Relaxed structures from a DFT study of one Rh atom on free-standing monolayer h-BN with a four-atom hole (one N and its three neighbours) whose 6 rim atoms each carry one H

They can include metastable forms and reference structures, such as a clean host or a free molecule. Learned potentials proposed many of the starting structures, and made any amorphous part.

A slab (B33H6N35Rh, net moment 3 μB), relaxed in r2SCAN+rVV10:
75
Lattice="14.9964 0 0 -7.4982 12.9873 0 0 0 14" pbc="T T F"
H 1.317 1.446 5.573
N 1.296 2.369 5.974
H 13.686 1.276 6.075
N -1.256 2.241 6.37
B 0.038 2.927 6.395
B 2.528 2.931 6.457
N 3.752 2.167 6.634
B 3.759 0.722 6.785
B 5.003 2.882 6.813
N 0.002 4.335 6.809
N 2.51 4.341 6.79
H 7.948 11.278 6.811
N -2.489 12.982 6.844
B 6.257 0.715 6.895
N 6.254 2.159 6.899
B 12.524 2.879 6.94
N -2.507 4.341 6.903
N 5.006 4.325 6.918
B 3.757 5.048 6.944
B -1.261 5.055 6.913
B 1.261 5.055 6.879
B -2.488 11.538 6.945
N -4.944 12.95 6.923
B 7.506 2.877 7
N 7.502 4.321 7.047
B 11.247 5.047 7.019
N -1.249 6.49 7.009
N 1.25 6.485 7.029
B -0.001 7.208 7.041
B -1.249 9.372 7.044
N -6.189 10.786 6.986
N -3.726 10.805 6.988
N -1.243 10.814 7.003
B -4.97 11.524 6.964
B 0.002 11.536 7.034
N 0.005 12.979 6.989
H 1.695 0.462 7.087
B 8.751 0.711 7.079
N 11.272 2.138 7.121
N 8.758 2.154 7.061
B 10.018 2.868 7.076
N 10.002 4.317 7.052
B 6.253 5.043 7.052
B 8.752 5.041 7.088
N 3.749 6.482 7.099
N 11.246 6.489 7.08
B -2.501 7.208 7.053
B 2.499 7.202 7.108
B 9.998 7.208 7.146
N -2.496 8.648 7.056
N -0.002 8.648 7.075
B -3.745 9.367 7.063
B 1.245 9.368 7.134
N 1.244 10.81 7.132
N 6.249 6.483 7.188
N 8.746 6.488 7.158
B 4.996 7.2 7.21
B 7.497 7.213 7.242
N 2.49 8.64 7.191
N 10 8.649 7.157
B 8.746 9.369 7.181
N 2.492 12.973 7.224
B 3.732 9.355 7.329
B 2.485 11.53 7.255
B 11.237 0.709 7.355
N 4.984 8.633 7.36
N 7.491 8.661 7.366
N 3.714 10.793 7.409
B 6.224 9.346 7.563
B 4.93 11.5 7.716
N 4.902 12.932 7.72
H 13.257 0.449 7.93
N 6.119 10.731 7.94
H 6.938 11.197 8.292
Rh -0.773 2.583 8.427

A slab (B33H6N35Rh, net moment 3 μB), relaxed in r2SCAN+rVV10:
75
Lattice="14.9964 0 0 -7.4982 12.9873 0 0 0 14" pbc="T T F"
H 1.252 1.652 5.597
H 13.659 1.369 6.257
N 1.235 2.395 6.282
N -1.316 2.337 6.536
B -0.038 2.978 6.704
H 1.66 0.335 6.772
N 3.763 2.166 6.861
B 2.494 2.912 6.89
H 7.974 11.241 6.89
B 3.772 0.724 6.995
B 12.475 2.918 7.046
N -4.934 12.918 6.998
B 5.001 2.886 7.076
N -6.171 10.758 7.126
B 6.258 0.721 7.218
N 6.254 2.163 7.179
N 2.502 4.347 7.168
N 5.001 4.329 7.216
N -0.006 4.355 7.168
B -4.955 11.495 7.165
N -2.488 12.984 7.175
N 8.753 2.162 7.339
N 11.264 2.156 7.291
B 7.502 2.885 7.286
B 10.007 2.88 7.338
N -2.505 4.342 7.297
N 7.499 4.327 7.34
B 6.247 5.048 7.349
B -1.253 5.059 7.325
B 1.253 5.062 7.257
B 3.749 5.051 7.277
B -2.484 11.542 7.325
N 0.005 12.985 7.327
B 8.753 0.719 7.366
N 9.998 4.326 7.378
B 8.747 5.048 7.41
B 11.246 5.051 7.421
N 1.25 6.494 7.426
N 3.749 6.49 7.429
B 8.752 9.361 7.432
N -3.719 10.802 7.364
N -1.242 10.821 7.425
B 0.005 11.544 7.412
N 9.998 -0.001 7.473
B 11.251 0.724 7.53
N -1.248 6.492 7.482
N 6.248 6.489 7.485
N 8.746 6.491 7.497
N 11.249 6.489 7.53
B -2.496 7.208 7.526
B 0.001 7.213 7.484
B 2.5 7.21 7.474
B 4.996 7.209 7.513
B 7.495 7.217 7.54
B 9.999 7.207 7.536
N -4.991 8.648 7.521
N -2.491 8.65 7.526
N 0.001 8.656 7.52
B -3.737 9.364 7.475
B -1.246 9.378 7.497
B 1.249 9.377 7.526
N 1.247 10.82 7.495
B 2.493 11.543 7.546
N 4.989 8.646 7.643
N 2.494 8.65 7.552
N 7.494 8.666 7.619
B 3.739 9.37 7.631
N 3.726 10.811 7.669
B 6.233 9.365 7.796
B 4.953 11.529 7.901
N 4.933 12.961 7.858
H 13.293 0.475 8.027
N 6.146 10.765 8.109
Rh 1.211 1.706 8.298
H 6.979 11.248 8.403

A slab (B33H6N35Rh, net moment 3 μB), relaxed in r2SCAN+rVV10:
75
Lattice="14.9964 0 0 -7.4982 12.9873 0 0 0 14" pbc="T T F"
H 1.267 1.408 5.298
H 13.713 1.294 5.715
N 1.256 2.337 5.685
N -1.26 2.27 5.963
B -0.005 2.966 5.953
B 2.513 2.93 6.065
N 3.746 2.175 6.233
N 0.001 4.365 6.291
N 2.508 4.353 6.314
B 3.76 0.735 6.411
B 4.999 2.89 6.386
B 12.501 2.891 6.363
B 1.255 5.071 6.369
H 7.928 11.259 6.406
N 5.008 0.001 6.477
B 6.256 0.721 6.484
N 6.252 2.166 6.469
N -2.495 4.331 6.495
N 5.004 4.332 6.477
B -1.249 5.061 6.456
B 3.754 5.057 6.479
N 1.251 6.501 6.53
B 8.754 0.717 6.618
N 11.277 2.146 6.61
N 8.758 2.16 6.607
B 7.504 2.883 6.563
B 10.016 2.874 6.616
N 7.502 4.325 6.626
N 10.006 4.32 6.635
B 6.251 5.047 6.628
B 11.254 5.044 6.628
N -1.248 6.496 6.578
N 3.748 6.491 6.63
B 0 7.217 6.581
B 2.499 7.213 6.628
N -0.001 8.657 6.636
N -1.244 10.822 6.627
B -2.488 11.547 6.618
B 0.003 11.543 6.611
N -4.941 12.976 6.566
N 0.006 12.986 6.557
B 8.752 5.045 6.69
N -3.743 6.483 6.712
B -2.497 7.208 6.667
N -2.493 8.65 6.69
N 2.491 8.65 6.725
B -1.248 9.378 6.652
B 1.246 9.376 6.679
N -6.207 10.795 6.656
N -3.724 10.811 6.73
N 1.245 10.818 6.679
B -4.97 11.557 6.733
N 2.497 12.981 6.74
H 1.712 0.496 6.765
N 6.245 6.483 6.784
N 8.747 6.485 6.803
B 4.993 7.203 6.784
B 10.003 7.201 6.803
B -3.741 9.363 6.757
B 2.488 11.537 6.787
B 11.244 0.714 6.859
B 7.492 7.21 6.89
N -4.986 8.636 6.851
B 3.731 9.362 6.884
N 4.977 8.635 6.951
B 8.749 9.363 7.006
N 3.716 10.802 6.951
N 7.477 8.645 7.068
B 6.212 9.339 7.205
B 4.925 11.51 7.278
N 4.904 12.944 7.254
H 13.238 0.465 7.498
N 6.099 10.735 7.554
H 6.911 11.202 7.935
Rh -5.721 10.73 8.702

A slab (B33H6N35Rh, net moment 3 μB), relaxed in r2SCAN+rVV10:
75
Lattice="14.9964 0 0 -7.4982 12.9873 0 0 0 14" pbc="T T F"
H 13.567 1.626 5.434
H 1.281 1.494 5.693
N -1.353 2.44 6.031
N 1.223 2.303 6.297
B -0.05 3.001 6.433
B 2.496 2.902 6.725
N 3.733 2.15 6.849
B 12.477 2.933 6.756
N -0.011 4.361 6.914
H 7.983 11.283 6.9
B 3.76 0.696 6.951
N 11.286 2.144 7.047
B 4.991 2.869 7.007
N 2.496 4.322 6.989
B 1.246 5.051 7.05
N -4.927 12.904 7.003
N -2.478 12.969 7.03
H 1.669 0.371 7.099
B 6.266 0.705 7.056
B 8.771 0.709 7.148
N 6.252 2.151 7.058
N 8.765 2.152 7.141
B 7.505 2.872 7.137
B 10.019 2.87 7.131
N -2.5 4.338 7.087
N 4.998 4.311 7.118
B 3.748 5.034 7.141
B -1.252 5.065 7.093
N -6.175 10.76 7.11
B -4.949 11.488 7.097
B -2.473 11.525 7.146
N 0.023 12.975 7.117
N 7.502 4.313 7.213
N 10.005 4.314 7.202
B 6.249 5.033 7.242
B 11.252 5.043 7.246
N 1.256 6.482 7.232
N -3.704 10.783 7.194
N -1.224 10.809 7.214
B 0.022 11.532 7.196
B 11.274 0.724 7.349
B 8.752 5.036 7.271
N -1.242 6.49 7.272
N 3.751 6.472 7.284
B -2.49 7.202 7.34
B 0.009 7.207 7.277
B 2.505 7.2 7.299
N -2.48 8.64 7.337
N 0.015 8.648 7.308
B -3.73 9.352 7.312
B -1.234 9.367 7.289
B 1.263 9.369 7.319
N 1.269 10.814 7.278
B 2.516 11.535 7.345
N 2.529 12.98 7.252
N -3.741 6.479 7.367
N 6.25 6.473 7.386
N 8.75 6.478 7.38
B 4.999 7.192 7.4
B 7.499 7.205 7.45
B 10.004 7.198 7.402
N -4.986 8.637 7.4
N 2.508 8.643 7.365
B 8.753 9.359 7.369
Rh -0.48 1.029 7.495
N 4.994 8.63 7.541
B 3.752 9.362 7.478
N 3.751 10.811 7.506
N 7.497 8.653 7.563
B 6.233 9.347 7.747
B 4.965 11.521 7.835
N 4.96 12.983 7.823
N 6.129 10.739 8.108
H 6.965 11.225 8.396
H 13.013 0.505 8.566

A slab (B33H6N35Rh, net moment 3 μB), relaxed in r2SCAN+rVV10:
75
Lattice="14.9964 0 0 -7.4982 12.9873 0 0 0 14" pbc="T T F"
H 1.357 1.605 5.388
H 13.666 1.346 6.048
N 1.313 2.433 5.968
N -1.23 2.23 6.539
B 0.034 2.97 6.476
B 2.523 2.941 6.615
N 3.731 2.16 6.869
N 2.511 4.348 6.937
N 0.012 4.354 6.888
B 4.995 2.882 7.009
B 12.515 2.871 6.976
B 1.259 5.067 6.985
N 4.988 0 7.109
B 3.741 0.737 7.149
B 6.246 0.716 7.081
N 6.247 2.16 7.078
N -2.485 4.31 7.107
N 5.004 4.325 7.097
B -1.238 5.045 7.071
B 3.755 5.051 7.113
N -0.004 12.98 7.13
B 8.748 0.708 7.197
N 11.286 2.132 7.194
N 8.759 2.153 7.192
B 7.505 2.877 7.162
B 10.021 2.864 7.206
N 7.505 4.32 7.23
N 10.01 4.311 7.236
B 6.253 5.043 7.241
B 11.26 5.032 7.239
N -1.249 6.483 7.198
N 1.25 6.494 7.155
B -0.002 7.209 7.198
B 2.498 7.206 7.25
N -0.008 8.65 7.236
B -1.256 9.372 7.25
N -1.253 10.817 7.211
B -2.495 11.542 7.233
B -0.005 11.536 7.188
B 8.756 5.039 7.294
N 3.749 6.485 7.26
N 11.253 6.475 7.327
B -2.497 7.202 7.284
N -2.501 8.646 7.302
N 2.486 8.642 7.327
B 1.24 9.368 7.272
N 1.236 10.81 7.255
H 7.989 11.343 7.331
N 2.489 12.972 7.322
N 6.249 6.482 7.396
N 8.749 6.483 7.41
B 4.994 7.201 7.397
B 10.003 7.2 7.42
B -3.748 9.368 7.379
N -3.73 10.816 7.359
B 2.48 11.527 7.369
N 2.534 0.012 7.549
B 11.243 0.696 7.451
Rh 0.537 1.015 7.488
B 7.496 7.211 7.499
N 10.001 8.643 7.485
B 3.726 9.354 7.483
N -6.174 10.801 7.51
N 3.703 10.791 7.544
B -4.965 11.539 7.481
N 4.978 8.632 7.55
B 8.747 9.369 7.569
N 7.487 8.655 7.675
B 6.208 9.345 7.823
B 4.908 11.496 7.891
N 4.887 12.927 7.858
H 13.259 0.426 8.04
N 6.073 10.723 8.205
H 2.053 0.449 8.404
H 6.856 11.206 8.612

A slab (B33H6N35Rh, net moment 3 μB), relaxed in r2SCAN+rVV10:
75
Lattice="14.9964 0 0 -7.4982 12.9873 0 0 0 14" pbc="T T F"
H 1.839 0.434 5.728
H 7.949 11.175 6.022
N -4.902 12.937 6.184
N -6.207 10.763 6.4
B -4.941 11.494 6.393
B 3.772 0.721 6.561
N -3.705 10.782 6.575
N 3.733 2.156 6.744
B -2.483 11.529 6.708
N -2.493 12.979 6.724
B -3.743 9.362 6.78
B 8.736 9.364 6.799
B 6.242 0.719 6.894
H 13.757 1.248 6.868
N 6.236 2.163 6.929
B 2.485 2.892 6.884
B 4.984 2.883 6.869
N 2.49 4.338 6.9
N 4.986 4.328 6.941
B 3.738 5.055 6.929
N -2.503 8.649 6.906
N 9.99 8.656 6.876
B -1.255 9.374 6.913
N -1.247 10.816 6.864
N -1.262 2.241 7.023
N 1.223 2.244 7.023
B -0.019 2.935 7.021
N -0.017 4.367 7.017
B 1.24 5.064 6.97
B 6.235 5.053 7.02
N -1.266 6.502 7.032
N 1.239 6.502 6.988
N 3.738 6.497 6.986
B -2.513 7.215 7.012
B -0.013 7.217 7
B 2.488 7.218 7.008
B 9.985 7.218 7.018
N -0.011 8.656 6.984
B 1.235 9.377 7.048
B -0.01 11.542 6.988
N -0.013 12.986 7.008
B 7.483 2.886 7.054
N 7.483 4.33 7.062
B -1.272 5.064 7.069
B 8.733 5.053 7.099
N 6.237 6.5 7.06
N 8.732 6.501 7.055
N 11.231 6.497 7.074
B 4.984 7.219 7.062
B 7.484 7.23 7.057
N 2.482 8.655 7.072
N 7.484 8.686 7.05
N 1.228 10.819 7.092
B 8.727 0.72 7.155
H 1.176 1.246 7.244
N 8.73 2.164 7.169
B 9.985 2.881 7.239
B 12.475 2.889 7.195
N 9.981 4.328 7.168
N 12.477 4.338 7.166
B 11.229 5.055 7.151
N 4.979 8.655 7.177
B 3.724 9.371 7.196
B 6.225 9.383 7.291
N 3.698 10.802 7.343
B 2.464 11.537 7.256
N 2.464 12.981 7.304
N 11.234 2.154 7.364
B 11.197 0.71 7.537
N 6.145 10.767 7.65
B 4.916 11.5 7.66
H 7.003 11.293 7.833
N 4.84 12.908 7.911
Rh -5.919 12.234 8.126
H 13.158 0.381 8.272

A slab (B33H6N35Rh, net moment 3 μB), relaxed in r2SCAN+rVV10:
75
Lattice="14.9964 0 0 -7.4982 12.9873 0 0 0 14" pbc="T T F"
H 1.316 1.378 5.728
H 13.673 1.301 6.014
N 1.275 2.278 6.18
N -1.26 2.236 6.39
B 0.006 2.967 6.384
B 2.531 2.911 6.556
N 0.007 4.393 6.566
N 3.754 2.16 6.74
N 2.517 4.344 6.715
B 1.265 5.077 6.698
B 12.498 2.889 6.79
B -1.242 5.07 6.772
B 3.767 0.712 6.882
B 6.268 0.715 6.924
N 6.262 2.16 6.935
B 5.009 2.88 6.863
N -2.485 4.329 6.868
N 5.012 4.324 6.922
B 3.764 5.052 6.886
N -1.239 6.5 6.899
N 1.266 6.505 6.855
B 0.013 7.218 6.906
H 7.981 11.296 6.871
N -2.476 12.979 6.898
N 11.284 2.144 7.041
B 7.514 2.878 7.013
B 10.024 2.871 7.049
N 10.017 4.317 7.048
B 6.262 5.043 7.048
B 11.264 5.044 7.011
N 3.762 6.488 6.999
B -2.486 7.209 7.007
B 2.513 7.213 6.979
N -2.48 8.645 7.03
N 0.014 8.655 6.978
B -1.234 9.373 6.996
B 1.261 9.373 7.04
N -6.167 10.779 7.028
N -3.704 10.794 7.018
N -1.227 10.815 6.985
B -4.945 11.509 7.024
B -2.472 11.534 6.97
B 0.017 11.538 7.002
N -4.923 12.93 7.024
N 0.018 12.981 6.98
B 8.765 0.712 7.053
N 8.768 2.157 7.052
N 7.513 4.321 7.056
B 8.763 5.042 7.093
N -3.733 6.483 7.069
B 5.007 7.203 7.148
B 10.013 7.203 7.149
N 2.506 8.647 7.083
B -3.728 9.359 7.07
N 1.259 10.814 7.064
H 1.688 0.402 7.248
N 6.26 6.483 7.163
N 8.759 6.485 7.164
B 7.508 7.212 7.236
N -4.981 8.641 7.167
B 3.746 9.358 7.248
B 8.76 9.364 7.197
B 2.5 11.532 7.187
N 2.508 12.977 7.167
B 11.259 0.705 7.281
N 4.996 8.635 7.298
N 3.726 10.794 7.334
N 7.503 8.656 7.363
B 6.233 9.347 7.533
N 4.919 12.93 7.64
B 4.939 11.5 7.652
H 13.303 0.423 7.825
N 6.12 10.73 7.908
Rh 0.152 1.754 8.121
H 6.927 11.21 8.272

A slab (B33H6N35Rh, net moment 3 μB), relaxed in r2SCAN+rVV10:
75
Lattice="14.9964 0 0 -7.4982 12.9873 0 0 0 14" pbc="T T F"
H 1.236 1.398 5.73
Rh 6.045 11.986 5.878
N 1.248 2.336 6.096
H 13.765 1.271 6.173
B -0.009 2.974 6.35
N -1.258 2.276 6.36
B 2.503 2.929 6.469
N 3.736 2.175 6.639
B 12.5 2.898 6.721
N -0.004 4.376 6.67
N 2.501 4.356 6.706
H 7.978 11.337 6.741
N 5.006 0.006 6.834
B 3.752 0.732 6.803
N 6.245 2.172 6.84
B 4.99 2.893 6.767
N -2.503 4.341 6.836
N 4.996 4.338 6.84
B -1.256 5.07 6.817
B 1.249 5.077 6.756
N 7.498 0.005 6.935
B 6.25 0.728 6.854
B 7.496 2.891 6.911
N 7.496 4.334 6.946
B 3.747 5.062 6.855
B 11.246 5.054 6.949
N -1.255 6.503 6.94
N 1.245 6.507 6.921
B -2.488 11.55 6.931
B 8.745 0.724 6.993
N 8.751 2.168 6.956
N 11.267 2.156 6.962
B 10.007 2.884 6.954
N 9.997 4.329 6.951
B 6.244 5.056 6.954
B 8.745 5.054 6.988
N 3.743 6.498 7.003
N 11.244 6.495 7.021
B -2.503 7.217 7
B -0.006 7.222 6.964
B 2.491 7.218 7.024
N -2.498 8.656 7.016
N -0.008 8.662 7.026
B -3.744 9.374 7.028
B -1.253 9.383 7.006
N -6.178 10.799 6.965
N -3.719 10.811 6.978
N -1.246 10.826 6.973
B -4.958 11.528 6.97
B -0.005 11.549 6.997
N -4.938 12.952 6.969
N 9.988 0.001 7.136
H 1.689 0.44 7.126
N 6.242 6.498 7.077
N 8.742 6.498 7.063
B 4.988 7.215 7.114
B 7.492 7.223 7.134
B 9.996 7.216 7.074
N -4.997 8.655 7.098
N 2.481 8.652 7.148
B 1.236 9.38 7.098
B 8.748 9.382 7.111
N 1.232 10.824 7.105
B 11.229 0.733 7.212
B 2.47 11.541 7.232
N 4.977 8.649 7.284
N 7.488 8.67 7.255
B 3.717 9.366 7.303
B 6.226 9.353 7.442
N 3.681 10.798 7.437
B 4.915 11.512 7.616
N 4.916 12.974 7.608
N 6.146 10.757 7.819
H 13.195 0.507 7.981
H 6.948 11.171 8.27
